Relaxed structures from a DFT study of the Si adatom on Si-terminated C49 TiSi2(021)

They can include metastable forms and reference structures, such as a clean host or a free molecule. Learned potentials proposed many of the starting structures, and made any amorphous part.

The clean face (12 Si and 6 Ti atoms), relaxed in r2SCAN with the first 7 atoms held:
18
Lattice="3.5269 0 0 1.7635 7.6398 0 0 0 24" pbc="T T F"
Si 1.763 3.046 6.5
Si 3.527 7.56 6.866
Ti 3.527 4.977 7.518
Ti 3.527 1.678 7.794
Si 1.764 6.735 8.446
Si 1.764 3.609 8.812
Si 1.764 1.383 9.653
Si 3.527 5.89 10.038
Ti 3.527 3.319 10.665
Ti 3.527 0.025 10.981
Si 1.764 5.081 11.626
Si 1.764 2.004 12
Si 3.527 7.425 12.825
Si 3.527 4.195 13.284
Ti 3.527 1.594 13.832
Ti 1.764 6.015 14.099
Si 1.764 3.486 14.811
Si 1.763 0.027 15.122

A slab (60 Si and 30 Ti atoms), relaxed in r2SCAN with the first 35 atoms held:
90
Lattice="8.8173 7.6398 0 -8.8173 7.6398 0 0 0 24" pbc="T T F"
Si -1.763 3.046 6.5
Si 1.764 3.046 6.5
Si -3.527 10.686 6.5
Si 0 10.686 6.5
Si 3.527 10.686 6.5
Si -7.054 7.56 6.866
Si -3.527 7.56 6.866
Si 0 7.56 6.866
Si 3.527 7.56 6.866
Si 7.054 7.56 6.866
Ti -3.527 4.977 7.518
Ti 0 4.977 7.518
Ti 3.527 4.976 7.518
Ti -1.763 12.616 7.518
Ti 1.763 12.616 7.518
Ti 0 1.678 7.794
Ti -5.29 9.318 7.794
Ti -1.763 9.318 7.794
Ti 1.763 9.318 7.794
Ti 5.29 9.318 7.794
Si -5.29 6.735 8.446
Si -1.764 6.735 8.446
Si 1.764 6.735 8.446
Si 5.29 6.735 8.446
Si 0 14.375 8.446
Si -1.763 3.609 8.812
Si 1.763 3.609 8.812
Si -3.527 11.248 8.812
Si 0 11.248 8.812
Si 3.527 11.248 8.812
Si -7.054 9.022 9.653
Si -3.527 9.022 9.653
Si 0 9.022 9.653
Si 3.527 9.022 9.653
Si 7.054 9.022 9.653
Si -3.527 5.891 10.037
Si 0 5.891 10.037
Si 3.527 5.891 10.037
Si -1.764 13.531 10.037
Si 1.764 13.531 10.037
Ti -3.527 3.32 10.665
Ti 0 3.32 10.665
Ti 3.527 3.32 10.665
Ti -1.763 10.96 10.665
Ti 1.764 10.96 10.665
Ti 0 0.024 10.98
Ti -5.29 7.664 10.98
Ti -1.763 7.664 10.98
Ti 1.764 7.664 10.98
Ti 5.29 7.664 10.98
Si -5.29 5.081 11.627
Si -1.763 5.081 11.627
Si 1.764 5.081 11.627
Si 5.29 5.081 11.627
Si 0 12.72 11.627
Si -1.763 2.005 12
Si 1.763 2.005 12
Si -3.527 9.645 12
Si 0 9.645 12
Si 3.527 9.645 12
Si -7.054 7.427 12.824
Si -3.527 7.427 12.824
Si 0 7.427 12.824
Si 3.527 7.427 12.824
Si 7.054 7.427 12.824
Si -3.527 4.196 13.284
Si 0 4.196 13.284
Si 3.527 4.196 13.284
Si -1.763 11.836 13.284
Si 1.764 11.836 13.284
Ti 0 1.596 13.829
Ti -5.29 9.235 13.829
Ti -1.764 9.235 13.829
Ti 1.763 9.235 13.829
Ti 5.29 9.235 13.829
Ti -5.29 6.017 14.099
Ti -1.763 6.017 14.099
Ti 1.764 6.017 14.099
Ti 5.29 6.017 14.099
Ti 0 13.657 14.099
Si -1.764 3.486 14.808
Si 1.763 3.486 14.808
Si -3.527 11.126 14.808
Si 0 11.126 14.808
Si 3.527 11.126 14.808
Si -7.054 7.669 15.12
Si -3.527 7.669 15.12
Si 0 7.669 15.12
Si 3.527 7.669 15.12
Si 7.054 7.669 15.12

A slab (61 Si and 30 Ti atoms), relaxed in r2SCAN with the first 35 atoms held:
91
Lattice="8.8173 7.6398 0 -8.8173 7.6398 0 0 0 24" pbc="T T F"
Si -1.763 3.046 6.5
Si 1.764 3.046 6.5
Si -3.527 10.686 6.5
Si 0 10.686 6.5
Si 3.527 10.686 6.5
Si -7.054 7.56 6.866
Si -3.527 7.56 6.866
Si 0 7.56 6.866
Si 3.527 7.56 6.866
Si 7.054 7.56 6.866
Ti -3.527 4.977 7.518
Ti 0 4.977 7.518
Ti 3.527 4.976 7.518
Ti -1.763 12.616 7.518
Ti 1.763 12.616 7.518
Ti 0 1.678 7.794
Ti -5.29 9.318 7.794
Ti -1.763 9.318 7.794
Ti 1.763 9.318 7.794
Ti 5.29 9.318 7.794
Si -5.29 6.735 8.446
Si -1.764 6.735 8.446
Si 1.764 6.735 8.446
Si 5.29 6.735 8.446
Si 0 14.375 8.446
Si -1.763 3.609 8.812
Si 1.763 3.609 8.812
Si -3.527 11.248 8.812
Si 0 11.248 8.812
Si 3.527 11.248 8.812
Si -7.054 9.022 9.653
Si -3.527 9.022 9.653
Si 0 9.022 9.653
Si 3.527 9.022 9.653
Si 7.054 9.022 9.653
Si -3.527 5.895 10.04
Si -0.004 5.894 10.03
Si 3.527 5.892 10.036
Si -1.763 13.531 10.036
Si 1.767 13.534 10.029
Ti -3.527 3.319 10.659
Ti 0.003 3.32 10.664
Ti 3.525 3.32 10.665
Ti -1.762 10.96 10.665
Ti 1.76 10.96 10.664
Ti 0.005 0.026 10.983
Ti -5.286 7.666 10.99
Ti -1.768 7.666 10.99
Ti 1.758 7.666 10.983
Ti 5.29 7.663 10.986
Si -5.292 5.078 11.616
Si -1.762 5.078 11.617
Si 1.756 5.084 11.614
Si 5.29 5.075 11.635
Si 0.007 12.724 11.614
Si -1.759 2.014 11.999
Si 1.774 2.002 12.001
Si -3.527 9.641 12.013
Si -0.01 9.642 12.001
Si 3.523 9.654 11.999
Si -7.046 7.431 12.831
Si -0.008 7.431 12.831
Si 3.519 7.44 12.82
Si 7.061 7.44 12.82
Si -3.527 7.453 12.874
Si 3.488 4.218 13.25
Si -1.724 11.858 13.249
Si -3.527 4.202 13.261
Si -0.001 4.194 13.271
Si 1.765 11.834 13.27
Ti 0.016 1.601 13.832
Ti 1.748 9.241 13.833
Ti 5.29 9.25 13.826
Ti -5.292 9.257 13.887
Ti -1.763 9.257 13.887
Ti -5.295 6.003 14.077
Ti -1.76 6.003 14.078
Ti 1.754 6.025 14.098
Ti 5.29 6.06 14.074
Ti 0.009 13.665 14.097
Si -3.526 11.224 14.733
Si -1.775 3.482 14.784
Si 1.743 3.502 14.797
Si 0.021 11.141 14.796
Si 3.537 11.122 14.784
Si -7.034 7.653 15.13
Si -0.02 7.653 15.129
Si 3.519 7.682 15.114
Si 7.062 7.682 15.114
Si -3.526 7.582 15.219
Si -3.529 9.608 16.284

A slab (61 Si and 30 Ti atoms), relaxed in r2SCAN with the first 35 atoms held:
91
Lattice="8.8173 7.6398 0 -8.8173 7.6398 0 0 0 24" pbc="T T F"
Si -1.763 3.046 6.5
Si 1.764 3.046 6.5
Si -3.527 10.686 6.5
Si 0 10.686 6.5
Si 3.527 10.686 6.5
Si -7.054 7.56 6.866
Si -3.527 7.56 6.866
Si 0 7.56 6.866
Si 3.527 7.56 6.866
Si 7.054 7.56 6.866
Ti -3.527 4.977 7.518
Ti 0 4.977 7.518
Ti 3.527 4.976 7.518
Ti -1.763 12.616 7.518
Ti 1.763 12.616 7.518
Ti 0 1.678 7.794
Ti -5.29 9.318 7.794
Ti -1.763 9.318 7.794
Ti 1.763 9.318 7.794
Ti 5.29 9.318 7.794
Si -5.29 6.735 8.446
Si -1.764 6.735 8.446
Si 1.764 6.735 8.446
Si 5.29 6.735 8.446
Si 0 14.375 8.446
Si -1.763 3.609 8.812
Si 1.763 3.609 8.812
Si -3.527 11.248 8.812
Si 0 11.248 8.812
Si 3.527 11.248 8.812
Si -7.054 9.022 9.653
Si -3.527 9.022 9.653
Si 0 9.022 9.653
Si 3.527 9.022 9.653
Si 7.054 9.022 9.653
Si -3.528 5.886 10.038
Si -0.01 5.897 10.029
Si 3.527 5.9 10.03
Si -1.754 13.537 10.029
Si 1.765 13.526 10.038
Ti 3.527 3.309 10.642
Ti -3.528 3.314 10.67
Ti 0.001 3.317 10.672
Ti -1.764 10.957 10.671
Ti 1.764 10.954 10.67
Ti 0.003 0.029 10.991
Ti -5.29 7.664 10.991
Ti -1.767 7.669 10.991
Ti 1.763 7.673 10.982
Ti 5.291 7.673 10.982
Si -5.29 5.071 11.627
Si -1.766 5.077 11.627
Si 1.743 5.088 11.587
Si 5.311 5.088 11.587
Si 0.003 12.717 11.627
Si -1.761 1.998 12.011
Si 1.762 1.975 11.988
Si -3.525 9.615 11.988
Si -0.002 9.638 12.011
Si 3.527 9.635 12.022
Si -7.053 7.415 12.835
Si -3.528 7.415 12.835
Si -0.008 7.427 12.828
Si 7.062 7.427 12.829
Si 3.527 7.419 12.85
Si 3.527 4.217 13.136
Si -3.528 4.179 13.283
Si -0.014 4.209 13.302
Si -1.749 11.849 13.302
Si 1.765 11.819 13.283
Ti -5.29 9.258 13.834
Ti 0.006 1.602 13.876
Ti -1.769 9.241 13.876
Ti 1.764 9.214 13.875
Ti 5.289 9.214 13.875
Ti 1.743 6.014 14.013
Ti 5.311 6.014 14.013
Ti -5.29 6.004 14.091
Ti -1.767 6.008 14.097
Ti 0.004 13.648 14.097
Si 1.853 3.464 14.726
Si -3.617 11.104 14.726
Si -1.766 3.483 14.815
Si 0.003 11.123 14.815
Si 3.527 11.122 14.813
Si -7.044 7.648 15.134
Si -3.537 7.648 15.134
Si -0.012 7.652 15.128
Si 7.065 7.652 15.128
Si 3.526 7.593 15.214
Si 3.526 5.093 15.765

A slab (61 Si and 30 Ti atoms), relaxed in r2SCAN with the first 35 atoms held:
91
Lattice="8.8173 7.6398 0 -8.8173 7.6398 0 0 0 24" pbc="T T F"
Si -1.763 3.046 6.5
Si 1.764 3.046 6.5
Si -3.527 10.686 6.5
Si 0 10.686 6.5
Si 3.527 10.686 6.5
Si -7.054 7.56 6.866
Si -3.527 7.56 6.866
Si 0 7.56 6.866
Si 3.527 7.56 6.866
Si 7.054 7.56 6.866
Ti -3.527 4.977 7.518
Ti 0 4.977 7.518
Ti 3.527 4.976 7.518
Ti -1.763 12.616 7.518
Ti 1.763 12.616 7.518
Ti 0 1.678 7.794
Ti -5.29 9.318 7.794
Ti -1.763 9.318 7.794
Ti 1.763 9.318 7.794
Ti 5.29 9.318 7.794
Si -5.29 6.735 8.446
Si -1.764 6.735 8.446
Si 1.764 6.735 8.446
Si 5.29 6.735 8.446
Si 0 14.375 8.446
Si -1.763 3.609 8.812
Si 1.763 3.609 8.812
Si -3.527 11.248 8.812
Si 0 11.248 8.812
Si 3.527 11.248 8.812
Si -7.054 9.022 9.653
Si -3.527 9.022 9.653
Si 0 9.022 9.653
Si 3.527 9.022 9.653
Si 7.054 9.022 9.653
Si -3.527 5.897 10.031
Si -0.012 5.9 10.026
Si 3.52 5.902 10.026
Si -1.756 13.542 10.026
Si 1.775 13.54 10.026
Ti -3.527 3.324 10.67
Ti -0.004 3.328 10.671
Ti 3.522 3.308 10.652
Ti -1.758 10.948 10.652
Ti 1.767 10.967 10.671
Ti -0.005 0.025 10.992
Ti -5.294 7.665 10.993
Ti -1.76 7.665 10.993
Ti 1.769 7.665 10.993
Ti 5.291 7.67 10.976
Si -5.278 5.087 11.626
Si -1.776 5.087 11.626
Si 1.742 5.088 11.615
Si 5.29 5.091 11.619
Si 0.022 12.728 11.615
Si -1.768 1.987 11.998
Si 1.751 1.978 11.995
Si -3.527 9.633 12.017
Si 0.012 9.618 11.995
Si 3.532 9.627 11.997
Si -7.075 7.409 12.842
Si -3.527 7.425 12.841
Si 0.021 7.409 12.842
Si 3.554 7.407 12.857
Si 7.028 7.408 12.857
Si 3.511 4.212 13.069
Si -1.748 11.852 13.068
Si -0.032 4.236 13.244
Si 1.796 11.876 13.243
Si -3.527 4.201 13.3
Ti -5.329 9.232 13.848
Ti -1.725 9.232 13.848
Ti 5.29 9.238 13.833
Ti -0.013 1.606 13.86
Ti 1.777 9.246 13.86
Ti 5.291 5.946 14.131
Ti -5.282 6.031 14.107
Ti -1.772 6.032 14.107
Ti 1.817 5.994 14.102
Ti -0.054 13.633 14.101
Si 1.661 3.399 14.777
Si -1.74 3.507 14.815
Si 0.105 11.037 14.777
Si 3.503 11.147 14.815
Si -7.087 7.652 15.135
Si -3.527 7.749 15.131
Si 0.033 7.652 15.135
Si 3.559 7.706 15.161
Si 7.022 7.707 15.161
Si 3.934 3.896 15.327
Si -2.164 11.541 15.328

A slab (61 Si and 30 Ti atoms), relaxed in r2SCAN with the first 35 atoms held:
91
Lattice="8.8173 7.6398 0 -8.8173 7.6398 0 0 0 24" pbc="T T F"
Si -1.763 3.046 6.5
Si 1.764 3.046 6.5
Si -3.527 10.686 6.5
Si 0 10.686 6.5
Si 3.527 10.686 6.5
Si -7.054 7.56 6.866
Si -3.527 7.56 6.866
Si 0 7.56 6.866
Si 3.527 7.56 6.866
Si 7.054 7.56 6.866
Ti -3.527 4.977 7.518
Ti 0 4.977 7.518
Ti 3.527 4.976 7.518
Ti -1.763 12.616 7.518
Ti 1.763 12.616 7.518
Ti 0 1.678 7.794
Ti -5.29 9.318 7.794
Ti -1.763 9.318 7.794
Ti 1.763 9.318 7.794
Ti 5.29 9.318 7.794
Si -5.29 6.735 8.446
Si -1.764 6.735 8.446
Si 1.764 6.735 8.446
Si 5.29 6.735 8.446
Si 0 14.375 8.446
Si -1.763 3.609 8.812
Si 1.763 3.609 8.812
Si -3.527 11.248 8.812
Si 0 11.248 8.812
Si 3.527 11.248 8.812
Si -7.054 9.022 9.653
Si -3.527 9.022 9.653
Si 0 9.022 9.653
Si 3.527 9.022 9.653
Si 7.054 9.022 9.653
Si -3.527 5.891 10.033
Si 0.003 5.894 10.04
Si 3.524 5.894 10.04
Si -1.763 13.53 10.033
Si 1.763 13.526 10.033
Ti -3.527 3.319 10.664
Ti 0.001 3.321 10.661
Ti 3.526 3.321 10.661
Ti -1.763 10.959 10.664
Ti 1.763 10.953 10.666
Ti 0.001 0.026 10.974
Ti -5.292 7.665 10.974
Ti -1.758 7.666 10.988
Ti 1.764 7.671 10.99
Ti 5.285 7.666 10.988
Si -5.293 5.076 11.621
Si -1.766 5.08 11.62
Si 1.764 5.083 11.638
Si 5.293 5.08 11.62
Si 0.002 12.716 11.621
Si -1.758 2.006 11.994
Si 1.763 2.01 11.997
Si -3.532 9.646 11.994
Si 0.002 9.631 12.007
Si 3.525 9.63 12.007
Si -7.054 7.432 12.82
Si -3.536 7.426 12.813
Si 7.062 7.426 12.813
Si 0.011 7.412 12.851
Si 3.516 7.412 12.851
Si -3.534 4.193 13.275
Si -0.013 4.195 13.282
Si 3.54 4.195 13.282
Si -1.756 11.833 13.275
Si 1.764 11.837 13.27
Ti 0.002 1.596 13.828
Ti -5.293 9.236 13.828
Ti -1.781 9.247 13.829
Ti 5.308 9.247 13.829
Ti 1.763 9.246 13.887
Ti -5.294 6.012 14.087
Ti -1.787 6.02 14.076
Ti 1.763 5.98 14.099
Ti 5.314 6.02 14.077
Ti 0.004 13.652 14.087
Si -1.778 3.511 14.81
Si 1.763 3.475 14.787
Si -0.002 11.134 14.801
Si 3.529 11.133 14.801
Si -3.513 11.151 14.81
Si -7.054 7.667 15.116
Si -3.551 7.674 15.107
Si 7.078 7.674 15.107
Si -0.1 7.685 15.175
Si 3.626 7.685 15.175
Si 1.763 7.556 16.461

A slab (61 Si and 30 Ti atoms), relaxed in r2SCAN with the first 35 atoms held:
91
Lattice="8.8173 7.6398 0 -8.8173 7.6398 0 0 0 24" pbc="T T F"
Si -1.763 3.046 6.5
Si 1.764 3.046 6.5
Si -3.527 10.686 6.5
Si 0 10.686 6.5
Si 3.527 10.686 6.5
Si -7.054 7.56 6.866
Si -3.527 7.56 6.866
Si 0 7.56 6.866
Si 3.527 7.56 6.866
Si 7.054 7.56 6.866
Ti -3.527 4.977 7.518
Ti 0 4.977 7.518
Ti 3.527 4.976 7.518
Ti -1.763 12.616 7.518
Ti 1.763 12.616 7.518
Ti 0 1.678 7.794
Ti -5.29 9.318 7.794
Ti -1.763 9.318 7.794
Ti 1.763 9.318 7.794
Ti 5.29 9.318 7.794
Si -5.29 6.735 8.446
Si -1.764 6.735 8.446
Si 1.764 6.735 8.446
Si 5.29 6.735 8.446
Si 0 14.375 8.446
Si -1.763 3.609 8.812
Si 1.763 3.609 8.812
Si -3.527 11.248 8.812
Si 0 11.248 8.812
Si 3.527 11.248 8.812
Si -7.054 9.022 9.653
Si -3.527 9.022 9.653
Si 0 9.022 9.653
Si 3.527 9.022 9.653
Si 7.054 9.022 9.653
Si -3.523 5.894 10.03
Si 0 5.895 10.04
Si 3.523 5.894 10.03
Si -1.764 13.531 10.036
Si 1.764 13.531 10.036
Ti -3.53 3.32 10.664
Ti 0 3.319 10.659
Ti 3.53 3.32 10.664
Ti -1.765 10.96 10.665
Ti 1.765 10.96 10.665
Ti 0 0.023 10.987
Ti -5.286 7.666 10.983
Ti -1.759 7.666 10.989
Ti 1.759 7.666 10.99
Ti 5.286 7.666 10.983
Si -5.283 5.085 11.614
Si -1.765 5.078 11.617
Si 1.765 5.079 11.617
Si 5.283 5.085 11.614
Si 0 12.715 11.635
Si -1.767 2.015 11.999
Si 1.767 2.014 11.999
Si -3.517 9.642 12.001
Si 0 9.641 12.013
Si 3.517 9.642 12.001
Si -7.046 7.44 12.82
Si -3.519 7.431 12.831
Si 3.519 7.431 12.831
Si 7.046 7.44 12.82
Si 0 7.453 12.874
Si -1.803 11.858 13.25
Si 1.803 11.858 13.25
Si -3.525 4.194 13.271
Si 0 4.203 13.26
Si 3.525 4.194 13.271
Ti 0 1.61 13.826
Ti -5.275 9.241 13.833
Ti 5.275 9.241 13.833
Ti -1.764 9.257 13.886
Ti 1.765 9.256 13.886
Ti -5.281 6.025 14.098
Ti -1.768 6.003 14.078
Ti 1.768 6.004 14.078
Ti 5.281 6.025 14.097
Ti 0 13.699 14.074
Si 0 11.223 14.733
Si -1.752 3.482 14.784
Si 1.753 3.482 14.784
Si -3.549 11.141 14.796
Si 3.548 11.141 14.796
Si -7.046 7.682 15.114
Si -3.507 7.653 15.129
Si 3.507 7.653 15.129
Si 7.046 7.681 15.114
Si -0.001 7.584 15.218
Si -0.001 9.609 16.285

A slab (61 Si and 30 Ti atoms), relaxed in r2SCAN with the first 35 atoms held:
91
Lattice="8.8173 7.6398 0 -8.8173 7.6398 0 0 0 24" pbc="T T F"
Si -1.763 3.046 6.5
Si 1.764 3.046 6.5
Si -3.527 10.686 6.5
Si 0 10.686 6.5
Si 3.527 10.686 6.5
Si -7.054 7.56 6.866
Si -3.527 7.56 6.866
Si 0 7.56 6.866
Si 3.527 7.56 6.866
Si 7.054 7.56 6.866
Ti -3.527 4.977 7.518
Ti 0 4.977 7.518
Ti 3.527 4.976 7.518
Ti -1.763 12.616 7.518
Ti 1.763 12.616 7.518
Ti 0 1.678 7.794
Ti -5.29 9.318 7.794
Ti -1.763 9.318 7.794
Ti 1.763 9.318 7.794
Ti 5.29 9.318 7.794
Si -5.29 6.735 8.446
Si -1.764 6.735 8.446
Si 1.764 6.735 8.446
Si 5.29 6.735 8.446
Si 0 14.375 8.446
Si -1.763 3.609 8.812
Si 1.763 3.609 8.812
Si -3.527 11.248 8.812
Si 0 11.248 8.812
Si 3.527 11.248 8.812
Si -7.054 9.022 9.653
Si -3.527 9.022 9.653
Si 0 9.022 9.653
Si 3.527 9.022 9.653
Si 7.054 9.022 9.653
Si -3.531 5.899 10.039
Si -0.014 5.903 10.021
Si 3.53 5.895 10.032
Si -1.754 13.538 10.029
Si 1.757 13.536 10.041
Ti -3.525 3.324 10.666
Ti 0.002 3.324 10.679
Ti 3.53 3.311 10.661
Ti -1.762 10.962 10.672
Ti 1.765 10.968 10.663
Ti -0.001 0.027 10.993
Ti -5.29 7.663 10.994
Ti -1.768 7.666 10.986
Ti 1.766 7.669 10.97
Ti 5.29 7.664 10.983
Si -5.293 5.08 11.627
Si -1.765 5.083 11.627
Si 1.735 5.097 11.603
Si 5.315 5.085 11.64
Si -0.035 12.706 11.657
Si -1.762 1.989 11.999
Si 1.763 1.978 11.995
Si -3.508 9.615 12.002
Si 0.021 9.631 11.976
Si 3.528 9.66 11.994
Si -7.062 7.413 12.841
Si 0.023 7.399 12.81
Si 3.517 7.446 12.824
Si 7.035 7.408 12.831
Si -3.523 7.433 12.882
Si 3.502 4.253 13.07
Si -3.526 4.204 13.283
Si -0.019 4.226 13.272
Si -1.807 11.84 13.301
Si 1.761 11.848 13.269
Ti -5.29 9.25 13.847
Ti -1.67 9.212 13.825
Ti 1.753 9.252 13.821
Ti 5.29 9.254 13.827
Ti -0.007 1.6 13.866
Ti -5.295 6.017 14.086
Ti -1.758 6.021 14.091
Ti 1.785 6.012 14.078
Ti 5.219 6.053 14.112
Ti -0.015 13.656 14.118
Si 1.754 3.39 14.763
Si -1.751 3.499 14.809
Si -0.006 11.131 14.786
Si 3.518 11.142 14.799
Si 0.03 7.637 15.11
Si -7.051 7.67 15.137
Si 3.503 7.748 15.12
Si 7.026 7.667 15.124
Si -3.563 7.644 15.253
Si 3.977 3.96 15.354
Si -3.276 9.909 15.631

A slab (61 Si and 30 Ti atoms), relaxed in r2SCAN with the first 35 atoms held:
91
Lattice="8.8173 7.6398 0 -8.8173 7.6398 0 0 0 24" pbc="T T F"
Si -1.763 3.046 6.5
Si 1.764 3.046 6.5
Si -3.527 10.686 6.5
Si 0 10.686 6.5
Si 3.527 10.686 6.5
Si -7.054 7.56 6.866
Si -3.527 7.56 6.866
Si 0 7.56 6.866
Si 3.527 7.56 6.866
Si 7.054 7.56 6.866
Ti -3.527 4.977 7.518
Ti 0 4.977 7.518
Ti 3.527 4.976 7.518
Ti -1.763 12.616 7.518
Ti 1.763 12.616 7.518
Ti 0 1.678 7.794
Ti -5.29 9.318 7.794
Ti -1.763 9.318 7.794
Ti 1.763 9.318 7.794
Ti 5.29 9.318 7.794
Si -5.29 6.735 8.446
Si -1.764 6.735 8.446
Si 1.764 6.735 8.446
Si 5.29 6.735 8.446
Si 0 14.375 8.446
Si -1.763 3.609 8.812
Si 1.763 3.609 8.812
Si -3.527 11.248 8.812
Si 0 11.248 8.812
Si 3.527 11.248 8.812
Si -7.054 9.022 9.653
Si -3.527 9.022 9.653
Si 0 9.022 9.653
Si 3.527 9.022 9.653
Si 7.054 9.022 9.653
Si -3.522 5.897 10.034
Si -0.005 5.897 10.034
Si 3.522 5.9 10.03
Si -1.764 13.536 10.036
Si 1.769 13.54 10.03
Ti -3.526 3.325 10.664
Ti -0.001 3.325 10.664
Ti 3.528 3.323 10.675
Ti -1.763 10.943 10.665
Ti 1.762 10.962 10.674
Ti -0.006 0.03 10.982
Ti -5.293 7.667 10.992
Ti -1.764 7.667 10.996
Ti 1.766 7.667 10.992
Ti 5.297 7.67 10.982
Si -5.28 5.086 11.617
Si -1.764 5.08 11.629
Si 1.753 5.086 11.617
Si 5.277 5.092 11.619
Si 0.014 12.732 11.619
Si -1.763 2.006 11.997
Si 1.756 1.992 11.993
Si -3.538 9.605 11.991
Si 0.011 9.605 11.991
Si 3.535 9.631 11.993
Si -7.074 7.414 12.836
Si -3.533 7.411 12.838
Si 0.006 7.41 12.838
Si 3.547 7.414 12.836
Si 7.054 7.432 12.852
Si -1.763 11.833 13.145
Si -3.524 4.198 13.284
Si -0.003 4.198 13.284
Si 3.494 4.233 13.251
Si 1.797 11.873 13.251
Ti 0.005 1.601 13.831
Ti -1.764 9.246 13.85
Ti 5.286 9.241 13.831
Ti -5.323 9.232 13.856
Ti 1.796 9.232 13.856
Ti -5.295 6.018 14.098
Ti -1.764 6.026 14.104
Ti 1.768 6.018 14.098
Ti 5.325 5.996 14.082
Ti -0.035 13.636 14.083
Si -3.632 10.983 14.722
Si 0.105 10.983 14.722
Si -1.763 3.495 14.813
Si 1.774 3.496 14.806
Si 3.516 11.136 14.806
Si -7.077 7.644 15.135
Si 3.55 7.644 15.135
Si -3.539 7.669 15.138
Si 0.013 7.669 15.138
Si 7.054 7.784 15.156
Si -1.764 12.104 15.615
